Relaxed structures: Si0.96875Ge0.03125/Si0.96875Sn0.03125 on Si(001)

Each layer is strained to the substrate's lattice, and an alloy is one quasirandom cell.

A superlattice of the two layers (GeSi94Sn), relaxed in r2SCAN:
96
Lattice="7.682 0 0 0 7.682 0 0 0 32.7923" pbc="T T T"
Si 3.845 0 0.656
Si 7.678 0 0.656
Si 3.847 3.841 0.671
Si 7.676 3.841 0.671
Si 1.921 0 2.01
Si 5.762 0 2.026
Si 1.921 3.841 2.025
Si 5.762 3.841 2.036
Si 1.921 1.913 3.378
Si 5.762 1.918 3.391
Si 1.921 5.769 3.378
Si 5.762 5.764 3.391
Si 0.005 1.915 4.746
Si 3.836 1.915 4.746
Si 0.005 5.767 4.746
Si 3.836 5.767 4.746
Si 0.001 0 6.116
Si 3.84 0 6.116
Si 0.025 3.841 6.093
Si 3.816 3.841 6.093
Si 1.921 0 7.477
Si 5.762 0 7.479
Si 1.921 3.841 7.476
Ge 5.761 3.841 7.478
Si 1.921 1.919 8.839
Si 1.921 5.763 8.839
Si 5.762 1.896 8.862
Si 5.762 5.786 8.862
Si 0.006 1.915 10.209
Si 3.835 1.915 10.209
Si 0.006 5.767 10.209
Si 3.835 5.767 10.209
Si 0.007 0 11.577
Si 3.834 0 11.577
Si 0.002 3.841 11.563
Si 3.839 3.841 11.563
Si 1.921 0 12.945
Si 5.762 0 12.929
Si 1.921 3.841 12.929
Si 5.762 3.841 12.918
Si 1.921 1.925 14.298
Si 5.762 1.926 14.284
Si 1.921 5.757 14.298
Si 5.762 5.756 14.284
Si 3.848 1.927 15.652
Si 7.675 1.927 15.652
Si 3.848 5.755 15.652
Si 7.675 5.755 15.652
Si 3.855 0 16.999
Si 7.668 0 16.999
Si 3.844 3.841 17.025
Si 7.679 3.841 17.025
Si 1.921 0 18.325
Si 5.762 0 18.386
Si 1.921 3.841 18.386
Si 5.761 3.841 18.395
Si 1.921 1.887 19.709
Si 1.921 5.795 19.709
Si 5.762 1.918 19.758
Si 5.762 5.764 19.758
Si 0.023 1.895 21.095
Si 3.818 1.895 21.095
Si 0.023 5.787 21.095
Si 3.818 5.787 21.095
Si 0.117 3.841 22.393
Si 3.724 3.841 22.393
Si 0.003 0 22.505
Si 3.838 0 22.505
Si 1.921 0 23.873
Si 5.762 0 23.882
Si 1.921 3.841 23.865
Sn 5.762 3.841 23.873
Si 1.921 1.918 25.242
Si 1.921 5.764 25.242
Si 5.762 1.803 25.354
Si 5.762 5.879 25.354
Si 0.025 1.897 26.652
Si 3.816 1.897 26.652
Si 0.025 5.785 26.652
Si 3.816 5.785 26.652
Si 0.033 0 28.038
Si 3.808 0 28.038
Si 0.002 3.841 27.99
Si 3.839 3.841 27.99
Si 1.921 0 29.421
Si 5.762 0 29.361
Si 1.921 3.841 29.361
Si 5.762 3.841 29.352
Si 1.921 1.935 30.747
Si 5.762 1.924 30.722
Si 1.921 5.747 30.747
Si 5.762 5.758 30.722
Si 3.848 1.927 32.095
Si 7.675 1.927 32.095
Si 3.848 5.755 32.095
Si 7.675 5.755 32.095
